Relaxed crystal structures

KY2CuS4 (C2/m), relaxed in r2SCAN:
{"group": "C2/m", "cell": {"a": 13.45, "b": 3.957, "c": 15.485, "beta": 116.69}, "sites": [["K", "4i", 0.3456, 0, 0.1597], ["Y", "2a", 0, 0, 0], ["Y", "2c", 0, 0, 0.5], ["Y", "4i", 0.2025, 0, 0.3661], ["Cu", "4i", 0.6355, 0, 0.1887], ["S", "4i", 0.0422, 0, 0.1949], ["S", "4i", 0.6531, 0, 0.0484], ["S", "4i", 0.8133, 0, 0.329], ["S", "4i", 0.6075, 0, 0.4446]]}

NaY2CuS4 (C2/m), relaxed in r2SCAN:
{"group": "C2/m", "cell": {"a": 13.059, "b": 3.918, "c": 15.669, "beta": 117.79}, "sites": [["Na", "4i", 0.338, 0, 0.1292], ["Y", "2a", 0, 0, 0], ["Y", "2c", 0, 0, 0.5], ["Y", "4i", 0.1954, 0, 0.3628], ["Cu", "4i", 0.6305, 0, 0.1882], ["S", "4i", 0.0259, 0, 0.188], ["S", "4i", 0.6625, 0, 0.0561], ["S", "4i", 0.8093, 0, 0.3276], ["S", "4i", 0.6076, 0, 0.4455]]}

KLa2CuS4 (C2/m), relaxed in r2SCAN:
{"group": "C2/m", "cell": {"a": 14.003, "b": 4.168, "c": 16.443, "beta": 117.73}, "sites": [["K", "4i", 0.3464, 0, 0.1526], ["La", "2a", 0, 0, 0], ["La", "2c", 0, 0, 0.5], ["La", "4i", 0.1963, 0, 0.3638], ["Cu", "4i", 0.638, 0, 0.1894], ["S", "4i", 0.0412, 0, 0.1898], ["S", "4i", 0.6582, 0, 0.0586], ["S", "4i", 0.8065, 0, 0.3265], ["S", "4i", 0.6066, 0, 0.4463]]}

Ca2YCuS4 (C2/m), relaxed in r2SCAN:
{"group": "C2/m", "cell": {"a": 12.93, "b": 3.907, "c": 15.116, "beta": 115.17}, "sites": [["Ca", "4i", 0.3376, 0, 0.1468], ["Ca", "2a", 0, 0, 0], ["Ca", "2c", 0, 0, 0.5], ["Y", "4i", 0.2033, 0, 0.3668], ["Cu", "4i", 0.6249, 0, 0.1855], ["S", "4i", 0.0215, 0, 0.1929], ["S", "4i", 0.6694, 0, 0.0517], ["S", "4i", 0.8093, 0, 0.3121], ["S", "4i", 0.6152, 0, 0.4456]]}

Ba2YCuS4 (C2/m), relaxed in r2SCAN:
{"group": "C2/m", "cell": {"a": 14.137, "b": 4.119, "c": 15.653, "beta": 113.99}, "sites": [["Ba", "4i", 0.3465, 0, 0.1645], ["Ba", "2a", 0, 0, 0], ["Ba", "2c", 0, 0, 0.5], ["Y", "4i", 0.2074, 0, 0.3716], ["Cu", "4i", 0.6361, 0, 0.1931], ["S", "4i", 0.0451, 0, 0.2089], ["S", "4i", 0.6754, 0, 0.0607], ["S", "4i", 0.8004, 0, 0.3163], ["S", "4i", 0.6304, 0, 0.4467]]}

NaLu2CuS4 (C2/m), relaxed in r2SCAN:
{"group": "C2/m", "cell": {"a": 12.832, "b": 3.839, "c": 15.256, "beta": 117.11}, "sites": [["Na", "4i", 0.3374, 0, 0.1355], ["Lu", "2a", 0, 0, 0], ["Lu", "2c", 0, 0, 0.5], ["Lu", "4i", 0.1983, 0, 0.3637], ["Cu", "4i", 0.6306, 0, 0.1882], ["S", "4i", 0.0265, 0, 0.1915], ["S", "4i", 0.6596, 0, 0.0514], ["S", "4i", 0.8126, 0, 0.3284], ["S", "4i", 0.6085, 0, 0.4454]]}

Ca2YCuS4 (Amm2), relaxed in r2SCAN:
{"group": "Amm2", "cell": {"a": 13.649, "b": 3.888, "c": 12.892}, "sites": [["Ca", "2a", 0, 0, 0.39], ["Ca", "2b", 0.5, 0, 0.6178], ["Ca", "4c", 0.3141, 0, 0.8692], ["Y", "4c", 0.1894, 0, 0.1363], ["Cu", "2a", 0, 0, 0.6553], ["Cu", "2b", 0.5, 0, 0.3484], ["S", "2a", 0, 0, 0.0533], ["S", "2b", 0.5, 0, 0.9525], ["S", "4c", 0.1266, 0, 0.774], ["S", "4c", 0.3717, 0, 0.225], ["S", "4c", 0.2369, 0, 0.5021]]}

Ca2YCuS4 (C2/m), relaxed in r2SCAN:
{"group": "C2/m", "cell": {"a": 12.959, "b": 3.917, "c": 13.688, "beta": 90.67}, "sites": [["Ca", "4i", 0.3993, 0, 0.2901], ["Ca", "4i", 0.135, 0, 0.4391], ["Y", "4i", 0.1352, 0, 0.0639], ["Cu", "4i", 0.6568, 0, 0.2477], ["S", "4i", 0.0534, 0, 0.2458], ["S", "4i", 0.7703, 0, 0.1172], ["S", "4i", 0.775, 0, 0.3754], ["S", "2b", 0.5, 0, 0], ["S", "2d", 0.5, 0, 0.5]]}

NaY2CuS4 (R3m), relaxed in r2SCAN:
{"group": "R3m", "cell": {"a": 3.942, "c": 38.258}, "sites": [["Na", "3a", 0, 0, 0.2865], ["Y", "3a", 0, 0, 0.7087], ["Y", "3a", 0, 0, 0.8677], ["Cu", "3a", 0, 0, 0.1041], ["S", "3a", 0, 0, 0.0031], ["S", "3a", 0, 0, 0.4174], ["S", "3a", 0, 0, 0.1631], ["S", "3a", 0, 0, 0.5753]]}

NaY2CuS4 (Cmcm), relaxed in r2SCAN:
{"group": "Cmcm", "cell": {"a": 3.899, "b": 13.012, "c": 13.628}, "sites": [["Na", "4c", 0, 0.3889, 0.25], ["Y", "8f", 0, 0.1347, 0.0651], ["Cu", "4c", 0, 0.6582, 0.25], ["S", "4c", 0, 0.0574, 0.25], ["S", "8f", 0, 0.2311, 0.6162], ["S", "4b", 0, 0.5, 0]]}
